Relaxed point defects in MoWS2Se2 (Pmma)

Each is one defect in a periodic cell, named by the atoms that it adds and removes. Nearby atoms may have rearranged, and its site needn't be the most stable one. Unless it was free, the lattice is the bulk crystal's, which may come from another functional.

W in place of one Se atom (Mo12S24Se23W13, charge +1, atomic moments summing to 0.9 μB), loosely relaxed in r2SCAN+rVV10:
72
Lattice="0 0 11.2026 0 -9.7036 5.6013 12.8437 0 0" pbc="T T T"
W 9.672 -1.61 0.937
Se 1.446 -1.491 0.924
S 8.12 0 1.847
Mo 3.122 -3.193 1.92
Mo 9.665 -3.224 3.689
S 1.622 -6.483 3.822
S 4.703 -6.433 3.767
S 1.592 -3.218 3.769
S 4.679 -3.21 3.752
Se 7.987 -4.845 4.649
W 3.2 -8.089 4.744
Se 11.363 -8.079 4.686
W 3.148 -4.836 4.665
Se 11.347 -4.834 4.652
W 3.141 -1.61 4.669
Se 7.982 -1.608 4.655
Se 11.343 -1.606 4.653
W 1.354 -8.188 6.514
W 9.646 -8.078 6.546
Se 1.446 -4.973 6.54
Se 4.831 -4.868 6.548
W 9.667 -4.847 6.54
W 9.665 -1.612 6.542
Se 4.957 -8.09 6.563
Se 1.461 -1.635 6.565
Se 4.804 -1.645 6.568
S 11.209 -9.677 7.445
S 8.116 -6.456 7.449
S 11.204 -6.477 7.447
S 8.12 -3.23 7.442
S 11.207 -3.229 7.445
Mo 3.216 -9.646 7.515
Mo 3.184 -6.559 7.498
Mo 3.125 -3.283 7.521
Mo 3.143 -0.007 7.54
S 1.62 -9.658 9.348
Mo 9.665 -9.692 9.296
S 1.612 -6.521 9.346
Mo 9.661 -6.464 9.296
Mo 9.662 -3.231 9.29
S 4.72 -9.692 9.418
S 4.702 -6.485 9.398
S 1.591 -3.262 9.366
S 4.68 -3.276 9.352
S 4.7 -0.043 9.366
Se 11.349 -1.621 10.249
W 3.161 -8.086 10.305
Se 7.98 -8.079 10.262
Se 11.343 -8.076 10.258
W 3.138 -4.868 10.269
Se 7.979 -4.844 10.258
Se 11.341 -4.845 10.253
W 3.153 -1.644 10.255
Se 7.988 -1.606 10.253
W 9.668 -8.08 12.148
W 9.666 -4.845 12.144
Se 4.841 -1.628 12.14
Se 1.465 -8.089 12.185
Se 4.831 -8.09 12.206
Se 1.459 -4.844 12.169
Se 4.8 -4.836 12.175
S 11.212 -9.7 13.045
S 11.211 -6.459 13.047
S 8.124 -3.224 13.043
S 11.21 -3.227 13.046
S 8.128 -9.698 13.055
Mo 3.142 -6.47 13.144
S 8.127 -6.461 13.054
Mo 9.68 -9.699 14.899
Mo 9.679 -6.459 14.898
S 1.622 -9.701 15.022
Se 7.991 -8.079 15.846

W in place of one Se atom (Mo12S24Se23W13, charge -1, atomic moments summing to 0.8 μB), relaxed in r2SCAN+rVV10:
72
Lattice="0 0 11.2026 0 -9.7036 5.6013 12.8437 0 0" pbc="T T T"
Se 1.413 -1.556 0.938
W 9.669 -1.613 0.967
Mo 3.161 -3.183 1.9
S 8.12 -3.229 1.868
S 11.205 -3.234 1.872
S 8.115 -0.002 1.869
Mo 3.248 -0.059 2.085
S 1.659 -6.397 3.694
S 4.858 -6.297 3.664
S 4.729 -3.193 3.733
Mo 9.661 -3.23 3.716
S 1.639 -3.201 3.762
W 3.195 -4.817 4.614
Se 7.983 -8.084 4.676
Se 11.368 -8.081 4.709
Se 7.982 -4.85 4.678
Se 11.344 -4.845 4.677
W 3.19 -1.601 4.693
Se 7.976 -1.615 4.683
Se 11.34 -1.612 4.677
W 1.719 -8.678 6.144
Se 4.852 -8.132 6.492
Se 1.477 -4.952 6.489
Se 4.824 -4.884 6.545
W 9.653 -8.083 6.571
W 9.664 -4.853 6.567
Se 1.477 -1.616 6.554
Se 4.837 -1.626 6.587
W 9.664 -1.617 6.569
Mo 3.143 -6.557 7.434
S 11.209 -9.69 7.473
S 8.112 -6.465 7.471
S 11.204 -6.472 7.473
Mo 3.136 -3.257 7.498
S 8.12 -3.235 7.47
S 11.207 -3.235 7.469
Mo 9.657 -9.7 9.318
S 1.617 -6.533 9.289
S 4.686 -6.476 9.304
Mo 9.659 -6.466 9.316
S 1.574 -3.261 9.319
S 4.67 -3.236 9.332
Mo 9.665 -3.233 9.316
S 4.722 -0.055 9.321
S 1.634 -9.695 9.425
S 4.828 -9.684 9.492
W 3.14 -4.851 10.211
W 3.109 -1.633 10.226
W 3.187 -8.091 10.277
Se 7.976 -8.082 10.283
Se 11.341 -8.082 10.277
Se 11.342 -4.852 10.278
Se 7.978 -4.846 10.278
Se 7.99 -1.608 10.277
Se 11.35 -1.616 10.28
Se 1.489 -4.823 12.122
Se 4.838 -4.787 12.087
Se 4.841 -1.617 12.097
Se 4.865 -8.071 12.161
W 9.664 -8.083 12.17
Se 1.509 -8.039 12.151
W 9.661 -4.849 12.167
Mo 3.158 -9.685 13.117
S 8.127 -9.7 13.08
S 11.21 -9.7 13.068
S 8.121 -6.466 13.075
S 11.206 -6.464 13.073
Mo 3.204 -6.399 13.079
Mo 9.679 -9.695 14.924
Mo 9.667 -6.468 14.922
S 1.591 -9.646 14.988
W 3.309 -7.952 15.646

Mo in place of one S atom (Mo13S23Se24W12, charge +2), relaxed in r2SCAN+rVV10:
72
Lattice="0 0 11.2026 0 -9.7036 5.6013 12.8437 0 0" pbc="T T T"
Se 4.826 -1.564 1.025
Se 1.478 -1.596 1.074
S 8.114 -0.013 1.759
S 11.198 -0.013 1.768
Mo 3.192 -3.228 1.95
Mo 9.679 -3.249 3.606
Mo 9.649 -0.013 3.604
S 1.635 -6.451 3.798
S 4.706 -6.482 3.806
S 4.786 -3.279 3.761
S 1.677 -3.205 3.791
Se 7.994 -4.861 4.573
Se 11.355 -4.866 4.573
Se 7.992 -1.637 4.579
Se 11.351 -1.606 4.559
W 3.146 -8.085 4.728
W 3.192 -4.841 4.711
W 3.282 -1.638 4.698
W 9.664 -8.095 6.466
W 9.675 -4.861 6.461
W 9.68 -1.626 6.467
Se 4.827 -8.113 6.624
Se 1.499 -4.847 6.588
Se 4.871 -4.828 6.592
Se 1.429 -1.564 6.573
Se 4.887 -1.591 6.639
Se 1.474 -8.088 6.672
S 8.127 -6.473 7.37
S 11.212 -6.479 7.363
S 8.134 -3.241 7.366
S 11.217 -3.244 7.37
S 8.136 -0.011 7.368
S 11.217 -0.012 7.38
Mo 3.174 -3.213 7.535
Mo 3.189 -6.455 7.552
Mo 3.138 -9.689 7.703
Mo 9.677 -6.477 9.209
Mo 9.672 -3.244 9.215
Mo 9.67 -0.01 9.221
S 4.802 -9.687 9.426
S 1.678 -6.485 9.399
S 4.788 -6.399 9.359
S 1.633 -3.228 9.401
S 4.702 -3.194 9.401
Mo 1.365 -9.679 10.119
Se 7.994 -8.09 10.181
Se 11.354 -8.124 10.157
Se 7.993 -4.864 10.175
Se 11.354 -4.858 10.174
Se 7.984 -1.629 10.176
Se 11.347 -1.627 10.183
W 3.292 -8.035 10.313
W 3.194 -4.837 10.306
W 3.146 -1.592 10.329
W 9.682 -8.102 12.067
W 9.674 -4.87 12.061
W 9.663 -1.634 12.066
Se 1.423 -8.095 12.183
Se 4.901 -8.095 12.246
Se 4.874 -4.852 12.186
Se 1.506 -4.838 12.184
S 8.134 -6.487 12.967
S 11.219 -6.482 12.972
S 8.127 -3.256 12.97
S 11.213 -3.25 12.961
Mo 3.186 -6.471 13.134
Mo 3.157 -9.687 13.171
Mo 9.673 -6.483 14.817
S 1.601 -9.691 15.026
S 4.682 -9.692 15.03
Se 7.984 -8.094 15.778
Se 11.347 -8.096 15.786

Mo in place of one S atom (Mo13S23Se24W12, charge -2), relaxed in r2SCAN+rVV10:
72
Lattice="0 0 11.2026 0 -9.7036 5.6013 12.8437 0 0" pbc="T T T"
Se 4.791 -1.563 1.029
Se 1.467 -1.549 1.051
S 8.114 -0.056 1.791
S 11.211 -0.055 1.799
Mo 3.119 -3.224 1.951
Mo 9.662 -3.288 3.642
Mo 9.651 -0.075 3.628
S 1.608 -6.444 3.756
S 4.671 -6.43 3.784
S 1.591 -3.156 3.787
S 4.654 -3.174 3.783
Se 7.984 -4.906 4.613
Se 11.347 -4.9 4.611
Se 7.982 -1.674 4.625
Se 11.371 -1.659 4.606
W 3.14 -8.06 4.696
W 3.133 -4.803 4.686
W 3.129 -1.509 4.666
W 9.665 -8.132 6.522
W 9.671 -4.907 6.503
Se 4.841 -4.787 6.549
W 9.684 -1.666 6.513
Se 1.466 -1.552 6.535
Se 4.839 -8.069 6.571
Se 1.443 -8.048 6.638
Se 1.474 -4.81 6.583
Se 4.826 -1.591 6.557
S 8.114 -6.514 7.404
S 11.226 -6.515 7.4
S 8.128 -3.288 7.404
S 11.223 -3.293 7.404
S 11.238 -0.055 7.409
S 8.132 -0.047 7.397
Mo 3.183 -6.435 7.505
Mo 3.154 -3.197 7.549
Mo 3.126 -9.58 7.64
Mo 9.679 -6.524 9.226
Mo 9.674 -3.29 9.243
Mo 9.676 -0.058 9.232
S 1.644 -6.56 9.325
S 4.78 -6.372 9.343
S 4.734 -9.651 9.399
S 1.61 -3.216 9.401
S 4.682 -3.189 9.408
Mo 1.061 -8.916 9.683
Se 11.38 -8.195 10.189
Se 8.009 -8.141 10.22
Se 7.995 -4.911 10.21
Se 11.355 -4.909 10.209
Se 7.987 -1.67 10.208
Se 11.358 -1.67 10.219
W 3.321 -8.006 10.331
W 3.166 -4.841 10.298
W 3.134 -1.573 10.317
Se 1.456 -8.196 12.107
W 9.695 -8.144 12.119
W 9.677 -4.911 12.108
W 9.666 -1.672 12.104
Se 1.455 -4.856 12.16
Se 4.835 -4.813 12.182
Se 4.924 -8.075 12.276
S 8.136 -6.527 13
S 11.226 -6.517 13.016
S 8.124 -3.295 12.997
S 11.214 -3.286 13.006
Mo 3.164 -6.451 13.106
Mo 3.171 -9.698 13.186
Mo 9.67 -6.522 14.848
S 1.593 -9.678 15.007
S 4.7 -9.678 15.04
Se 7.991 -8.144 15.814
Se 11.346 -8.138 15.825

Mo in place of one S atom (Mo13S23Se24W12, charge -4), relaxed in r2SCAN+rVV10:
72
Lattice="0 0 11.2026 0 -9.7036 5.6013 12.8437 0 0" pbc="T T T"
Se 4.845 -1.618 1.004
Se 1.487 -1.627 1.078
S 8.111 -0.009 1.791
S 11.217 -0.005 1.805
Mo 3.178 -3.302 1.939
Mo 9.672 -3.234 3.603
Mo 9.655 -0.001 3.625
S 1.632 -6.468 3.79
S 4.715 -6.47 3.803
S 4.744 -3.251 3.785
S 1.645 -3.219 3.775
Se 7.994 -4.855 4.6
Se 11.352 -4.851 4.604
Se 7.991 -1.623 4.61
Se 11.389 -1.586 4.586
W 3.171 -8.085 4.71
W 3.184 -4.845 4.704
W 3.191 -1.606 4.67
W 9.664 -8.077 6.533
W 9.675 -4.865 6.505
Se 1.495 -1.562 6.533
W 9.693 -1.607 6.5
Se 4.848 -8.077 6.602
Se 1.479 -4.819 6.571
Se 4.884 -4.815 6.575
Se 4.859 -1.599 6.606
Se 1.49 -8.072 6.678
S 8.106 -6.465 7.39
S 11.236 -6.465 7.386
S 8.138 -3.233 7.386
S 11.22 -3.242 7.394
S 8.129 -0.003 7.373
S 11.256 -0.004 7.39
Mo 3.181 -6.399 7.541
Mo 3.181 -3.225 7.548
Mo 3.154 -0.003 7.649
Mo 3.137 -9.697 7.658
Mo 9.668 -6.491 9.199
Mo 9.671 -3.237 9.233
Mo 9.678 -0.005 9.197
S 4.761 -9.701 9.404
S 1.656 -6.472 9.375
S 4.755 -6.421 9.38
S 1.636 -3.222 9.401
S 4.714 -3.202 9.405
Mo 1.328 -9.647 9.513
W 3.189 -8.098 10.244
Se 7.984 -8.094 10.216
Se 11.397 -8.129 10.18
Se 7.996 -4.868 10.203
Se 11.344 -4.867 10.199
Se 7.998 -1.613 10.211
Se 11.345 -1.616 10.219
W 3.197 -4.831 10.304
W 3.163 -1.591 10.319
Se 1.498 -8.148 12.133
W 9.698 -8.106 12.099
W 9.679 -4.858 12.11
W 9.668 -1.638 12.13
Se 4.858 -8.101 12.209
Se 1.483 -4.884 12.167
Se 4.887 -4.872 12.183
S 8.135 -6.488 12.983
S 11.23 -6.471 12.994
S 8.109 -3.257 12.99
S 11.239 -3.25 12.99
Mo 3.182 -6.469 13.145
Mo 9.676 -6.476 14.826
S 4.732 -9.695 15.046
S 1.586 -9.693 15.066
Se 7.997 -8.097 15.807
Se 11.344 -8.091 15.822

Mo in place of one S atom (Mo13S23Se24W12, charge +1, atomic moments summing to 0.9 μB), loosely relaxed in r2SCAN+rVV10:
72
Lattice="0 0 11.2026 0 -9.7036 5.6013 12.8437 0 0" pbc="T T T"
Se 4.84 -1.577 1.026
Se 1.491 -1.59 1.074
S 8.107 -0.012 1.76
S 11.191 -0.012 1.765
Mo 3.192 -3.227 1.953
Mo 9.673 -3.248 3.608
Mo 9.643 -0.012 3.604
S 1.64 -6.456 3.799
S 4.708 -6.474 3.807
S 4.773 -3.265 3.772
S 1.685 -3.183 3.798
Se 7.989 -4.86 4.576
Se 11.352 -4.864 4.575
Se 7.986 -1.636 4.58
Se 11.344 -1.605 4.561
W 3.16 -8.083 4.733
W 3.19 -4.838 4.71
W 3.286 -1.598 4.719
W 9.657 -8.095 6.466
W 9.671 -4.86 6.463
W 9.674 -1.625 6.468
Se 1.461 -1.532 6.548
Se 4.843 -8.101 6.623
Se 1.504 -4.84 6.591
Se 4.863 -4.828 6.595
Se 4.903 -1.598 6.647
Se 1.485 -8.095 6.672
S 8.122 -6.472 7.372
S 11.207 -6.481 7.365
S 8.13 -3.241 7.368
S 11.213 -3.244 7.373
S 8.13 -0.011 7.37
S 11.213 -0.012 7.38
Mo 3.177 -3.205 7.54
Mo 3.189 -6.46 7.555
Mo 3.162 -9.687 7.687
Mo 9.671 -6.477 9.211
Mo 9.668 -3.244 9.217
Mo 9.665 -0.01 9.221
S 4.807 -9.689 9.428
S 1.682 -6.505 9.403
S 4.774 -6.415 9.372
S 1.637 -3.226 9.403
S 4.704 -3.202 9.403
Mo 1.275 -9.684 9.987
Se 7.987 -8.089 10.183
Se 11.347 -8.122 10.161
Se 7.987 -4.864 10.177
Se 11.351 -4.859 10.177
Se 7.978 -1.629 10.176
Se 11.344 -1.626 10.184
W 3.292 -8.076 10.327
W 3.191 -4.842 10.307
W 3.159 -1.594 10.332
W 9.675 -8.103 12.069
W 9.669 -4.868 12.064
W 9.657 -1.633 12.066
Se 1.456 -8.135 12.154
Se 4.911 -8.086 12.25
Se 4.868 -4.854 12.188
Se 1.51 -4.844 12.188
S 8.13 -6.486 12.969
S 11.214 -6.482 12.974
S 8.122 -3.256 12.972
S 11.208 -3.247 12.963
Mo 3.187 -6.476 13.137
Mo 3.19 -9.688 13.183
Mo 9.668 -6.481 14.818
S 1.622 -9.69 15.025
S 4.707 -9.691 15.048
Se 7.978 -8.093 15.778
Se 11.343 -8.096 15.786

Mo in place of one S atom (Mo13S23Se24W12, charge -1, atomic moments summing to 0.9 μB), loosely relaxed in r2SCAN+rVV10:
72
Lattice="0 0 11.2026 0 -9.7036 5.6013 12.8437 0 0" pbc="T T T"
Se 1.471 -1.554 1.05
Se 4.796 -1.574 1.025
S 8.117 -0.057 1.791
S 11.206 -0.056 1.801
Mo 3.12 -3.219 1.948
Mo 9.664 -3.285 3.649
Mo 9.651 -0.075 3.639
S 1.606 -6.441 3.765
S 4.668 -6.431 3.788
S 4.65 -3.161 3.791
S 1.597 -3.145 3.793
Se 7.984 -4.905 4.61
Se 11.351 -4.899 4.61
Se 7.975 -1.676 4.618
Se 11.368 -1.66 4.601
W 3.138 -8.058 4.702
W 3.133 -4.8 4.691
W 3.125 -1.49 4.689
W 9.667 -8.135 6.506
W 9.67 -4.904 6.498
W 9.681 -1.664 6.495
Se 1.459 -1.554 6.546
Se 4.839 -8.069 6.573
Se 1.477 -4.813 6.586
Se 4.841 -4.787 6.55
Se 4.828 -1.591 6.564
Se 1.45 -8.051 6.654
S 8.125 -6.517 7.407
S 11.218 -6.518 7.398
S 8.131 -3.283 7.403
S 11.216 -3.287 7.402
S 11.231 -0.057 7.408
S 8.136 -0.048 7.398
Mo 3.187 -6.433 7.51
Mo 3.153 -3.2 7.548
Mo 3.139 -9.603 7.63
Mo 3.168 -0.001 7.57
Mo 9.684 -6.522 9.24
Mo 9.674 -0.055 9.245
S 1.647 -6.555 9.333
Mo 9.675 -3.288 9.25
S 4.738 -9.654 9.401
S 4.778 -6.373 9.35
S 1.608 -3.218 9.403
S 4.683 -3.191 9.408
Mo 1.058 -8.947 9.647
Se 11.379 -8.191 10.189
Se 8.006 -8.137 10.217
Se 7.996 -4.91 10.211
Se 11.362 -4.905 10.21
Se 7.985 -1.67 10.207
Se 11.356 -1.669 10.214
W 3.312 -8.014 10.318
W 3.165 -4.837 10.302
W 3.135 -1.579 10.319
Se 1.468 -8.184 12.103
W 9.694 -8.146 12.108
W 9.679 -4.91 12.1
W 9.667 -1.674 12.097
Se 1.454 -4.853 12.163
Se 4.833 -4.819 12.189
Se 4.913 -8.073 12.27
S 8.138 -6.528 12.998
S 11.226 -6.519 13.011
S 8.127 -3.294 13
S 11.213 -3.285 13.007
Mo 3.159 -6.449 13.11
Mo 9.673 -6.52 14.849
S 1.601 -9.679 15.005
S 4.69 -9.678 15.034
Se 7.989 -8.138 15.811
Se 11.35 -8.136 15.818

Mo in place of one Se atom (Mo13S24Se23W12, charge +2), loosely relaxed in r2SCAN+rVV10:
72
Lattice="0 0 11.2026 0 -9.7036 5.6013 12.8437 0 0" pbc="T T T"
Mo 3.123 -3.199 1.928
Mo 9.698 -3.223 3.673
S 1.589 -6.511 3.823
S 4.643 -6.489 3.796
S 1.574 -3.223 3.754
S 4.648 -3.23 3.775
Se 8.015 -4.844 4.637
Se 11.374 -4.836 4.636
W 3.101 -1.595 4.618
Se 8.02 -1.599 4.634
Se 11.375 -1.612 4.642
W 3.102 -4.862 4.675
W 3.122 -8.106 4.783
W 9.695 -8.071 6.524
W 9.699 -4.85 6.524
Se 1.449 -1.615 6.536
Se 4.768 -1.621 6.534
W 9.694 -1.613 6.528
Se 4.912 -8.1 6.56
Se 1.44 -4.954 6.557
Se 4.776 -4.901 6.558
Mo 0.965 -8.779 6.908
S 8.186 -9.7 7.431
S 11.294 -9.658 7.41
S 8.154 -6.464 7.432
S 11.249 -6.474 7.439
S 8.148 -3.233 7.424
S 11.23 -3.232 7.428
Mo 3.255 -9.677 7.479
Mo 3.12 -6.599 7.496
Mo 3.104 -3.261 7.501
S 1.575 -9.534 9.228
Mo 9.721 -9.691 9.28
S 1.581 -6.486 9.332
S 4.674 -6.456 9.342
Mo 9.693 -6.469 9.281
S 1.595 -3.229 9.35
S 4.664 -3.246 9.329
Mo 9.69 -3.237 9.273
Mo 9.711 0 9.289
S 4.703 -9.687 9.393
Se 8.017 -8.088 10.244
Se 8.006 -4.849 10.243
Se 11.365 -4.848 10.24
Se 8.022 -1.609 10.248
Se 11.378 -1.633 10.221
Se 11.37 -8.069 10.26
W 3.15 -8.04 10.266
W 3.123 -4.844 10.254
W 3.157 -1.609 10.255
W 9.692 -8.081 12.141
W 9.693 -4.849 12.13
Se 4.863 -1.663 12.12
W 9.723 -1.612 12.12
Se 1.411 -1.539 12.083
Se 1.453 -8.077 12.158
Se 4.808 -8.082 12.183
Se 1.46 -4.84 12.165
Se 4.794 -4.848 12.168
S 8.154 -9.701 13.046
S 11.234 -9.701 13.035
S 8.152 -6.462 13.045
S 11.232 -6.462 13.036
S 8.162 -3.217 13.026
S 11.241 -3.237 13.032
Mo 3.109 -9.685 13.131
Mo 3.117 -6.476 13.142
Mo 9.706 -6.461 14.889
S 1.58 -9.675 15.047
S 4.662 -9.674 14.974
Se 8.023 -8.081 15.842
Se 11.406 -8.08 15.864

Mo in place of one Se atom (Mo13S24Se23W12, charge -2), loosely relaxed in r2SCAN+rVV10:
72
Lattice="0 0 11.2026 0 -9.7036 5.6013 12.8437 0 0" pbc="T T T"
W 9.721 -1.607 0.932
Mo 3.139 -3.19 1.926
Mo 3.26 -0.019 1.896
S 1.565 -3.22 3.737
Mo 9.689 -3.187 3.672
S 1.571 -6.524 3.801
S 4.639 -6.494 3.787
S 4.665 -3.253 3.768
Se 8.025 -4.836 4.636
Se 11.351 -4.835 4.64
W 3.127 -1.61 4.603
Se 7.997 -1.586 4.649
W 3.112 -8.131 4.744
Se 11.452 -8.094 4.694
W 3.098 -4.874 4.65
Se 11.383 -1.587 4.653
W 9.692 -8.055 6.526
Se 4.769 -4.911 6.54
Se 1.464 -1.629 6.515
Se 4.785 -1.642 6.523
W 9.687 -1.605 6.536
Se 4.871 -8.112 6.552
Se 1.441 -4.961 6.551
W 9.691 -4.839 6.551
Mo 0.931 -8.807 7.013
S 8.176 -9.691 7.43
S 11.309 -9.631 7.409
S 8.143 -6.457 7.44
S 8.14 -3.221 7.437
S 11.23 -3.219 7.44
Mo 3.101 -6.605 7.511
S 11.244 -6.462 7.453
Mo 3.121 -3.274 7.503
Mo 3.134 0 7.505
S 1.583 -9.552 9.233
Mo 9.704 -9.682 9.289
S 1.582 -6.501 9.338
S 4.674 -6.463 9.334
Mo 9.681 -6.471 9.29
S 4.687 -3.26 9.326
S 1.598 -3.239 9.343
Mo 9.684 -3.214 9.284
S 4.73 -9.694 9.396
W 3.135 -4.851 10.248
W 3.163 -1.611 10.214
Se 11.387 -1.61 10.241
W 3.16 -8.054 10.271
Se 7.994 -8.087 10.252
Se 11.372 -8.069 10.262
Se 8.001 -4.837 10.252
Se 11.363 -4.844 10.25
Se 8.017 -1.592 10.259
Se 1.418 -1.494 12.047
Se 1.457 -8.093 12.148
W 9.681 -8.067 12.142
W 9.687 -4.839 12.141
Se 4.884 -1.664 12.106
Se 4.824 -8.084 12.176
Se 4.793 -4.851 12.166
Se 1.472 -4.826 12.159
S 11.232 -9.688 13.037
S 8.139 -6.452 13.045
S 11.231 -6.458 13.039
S 8.151 -3.211 13.027
S 11.248 -3.229 13.04
S 8.147 -9.693 13.051
Mo 3.123 -6.486 13.129
Mo 9.714 -9.679 14.905
Mo 9.69 -6.488 14.883
S 1.587 -9.689 14.991
S 4.674 -9.681 14.95
Se 8.001 -8.083 15.854

Mo in place of one Se atom (Mo13S24Se23W12, charge +1, atomic moments summing to 0.9 μB), loosely relaxed in r2SCAN+rVV10:
72
Lattice="0 0 11.2026 0 -9.7036 5.6013 12.8437 0 0" pbc="T T T"
Se 1.442 -1.531 0.897
Mo 3.134 -3.212 1.935
Mo 3.278 -0.006 1.899
Mo 9.687 -3.208 3.671
S 1.585 -6.532 3.826
S 4.646 -6.513 3.802
S 4.665 -3.256 3.775
S 1.582 -3.242 3.762
S 4.731 -0.004 3.806
Se 8.001 -4.827 4.631
Se 11.363 -4.824 4.635
W 3.128 -1.622 4.629
Se 8.008 -1.586 4.63
Se 11.366 -1.595 4.638
W 3.112 -4.884 4.675
W 3.119 -8.137 4.789
W 9.676 -8.052 6.52
W 9.684 -4.832 6.521
Se 1.46 -1.638 6.536
Se 4.789 -1.647 6.541
W 9.682 -1.599 6.523
Se 4.913 -8.116 6.562
Se 1.448 -4.968 6.56
Se 4.788 -4.914 6.558
Mo 1.025 -8.667 6.902
S 8.168 -9.684 7.427
S 11.279 -9.626 7.412
S 11.232 -6.456 7.433
S 8.135 -6.445 7.429
S 8.135 -3.216 7.424
S 11.221 -3.217 7.426
Mo 3.128 -6.612 7.5
Mo 3.118 -3.282 7.51
Mo 3.128 -0.007 7.523
Mo 9.705 -9.671 9.275
S 1.592 -9.595 9.256
S 1.588 -6.508 9.342
Mo 9.679 -6.45 9.278
S 4.679 -3.266 9.339
Mo 9.679 -3.218 9.272
S 4.68 -6.478 9.353
S 1.597 -3.25 9.356
S 1.589 -0.003 9.408
Se 8.002 -8.071 10.239
Se 7.994 -4.83 10.241
Se 11.358 -4.832 10.236
W 3.159 -1.626 10.24
Se 8.012 -1.592 10.245
Se 11.371 -1.61 10.219
W 3.157 -8.068 10.273
Se 11.362 -8.053 10.252
W 3.133 -4.864 10.26
W 9.682 -8.065 12.133
W 9.683 -4.83 12.125
Se 4.879 -1.678 12.12
W 9.714 -1.591 12.118
Se 1.459 -8.099 12.16
Se 4.819 -8.095 12.186
Se 4.795 -4.864 12.177
Se 1.466 -4.85 12.171
S 8.142 -9.686 13.038
S 11.225 -9.686 13.029
S 8.141 -6.445 13.036
S 11.223 -6.446 13.032
S 8.153 -3.2 13.022
S 11.235 -3.218 13.03
Mo 3.122 -6.496 13.145
Mo 9.696 -9.685 14.883
Mo 9.691 -6.445 14.882
S 4.672 -9.699 14.974
Se 8.005 -8.065 15.833
Se 11.389 -8.065 15.856

Mo in place of one Se atom (Mo13S24Se23W12, charge -1, atomic moments summing to 0.9 μB), loosely relaxed in r2SCAN+rVV10:
72
Lattice="0 0 11.2026 0 -9.7036 5.6013 12.8437 0 0" pbc="T T T"
W 9.717 -1.595 0.925
Mo 3.14 -3.2 1.931
Mo 3.258 -0.009 1.899
S 1.574 -3.227 3.747
Mo 9.685 -3.205 3.676
S 1.581 -6.532 3.813
S 4.642 -6.507 3.796
S 4.669 -3.256 3.767
S 4.735 -0.001 3.8
Se 8.002 -4.83 4.636
Se 11.357 -4.834 4.641
W 3.135 -1.619 4.618
Se 8.003 -1.587 4.637
Se 11.37 -1.595 4.644
Se 11.412 -8.076 4.67
W 3.107 -4.878 4.659
W 3.117 -8.145 4.759
W 9.68 -8.053 6.521
Se 4.782 -4.914 6.542
W 9.681 -4.834 6.533
Se 1.47 -1.634 6.524
Se 4.794 -1.646 6.53
W 9.681 -1.602 6.53
Se 4.883 -8.116 6.558
Se 1.45 -4.966 6.553
Mo 0.957 -8.753 7.012
S 8.172 -9.686 7.43
S 11.298 -9.625 7.406
S 11.231 -6.454 7.442
S 8.134 -6.448 7.435
S 8.132 -3.217 7.432
S 11.221 -3.218 7.435
Mo 3.118 -6.603 7.511
Mo 3.128 -3.28 7.502
Mo 3.142 -0.005 7.512
S 1.598 -9.565 9.247
Mo 9.704 -9.676 9.279
S 1.592 -6.51 9.339
S 4.684 -6.47 9.341
Mo 9.676 -6.453 9.285
S 4.692 -3.268 9.327
S 1.604 -3.249 9.342
Mo 9.676 -3.216 9.28
Se 7.999 -8.077 10.243
W 3.14 -4.859 10.248
Se 7.992 -4.832 10.249
Se 11.357 -4.834 10.245
W 3.167 -1.624 10.214
Se 11.376 -1.605 10.232
W 3.17 -8.06 10.276
Se 11.362 -8.058 10.256
Se 8.011 -1.591 10.255
W 9.676 -8.067 12.138
W 9.68 -4.835 12.135
Se 4.879 -1.669 12.109
Se 1.441 -1.5 12.059
Se 1.469 -8.096 12.154
Se 4.831 -8.088 12.183
Se 4.796 -4.856 12.169
Se 1.476 -4.839 12.161
S 8.14 -9.689 13.045
S 11.223 -9.686 13.036
S 11.221 -6.454 13.04
S 8.134 -6.449 13.041
S 8.151 -3.204 13.028
S 11.236 -3.224 13.038
Mo 3.129 -6.491 13.137
Mo 9.698 -9.679 14.896
Mo 9.681 -6.463 14.885
S 1.594 -9.701 14.993
S 4.679 -9.692 14.959
Se 7.995 -8.071 15.844
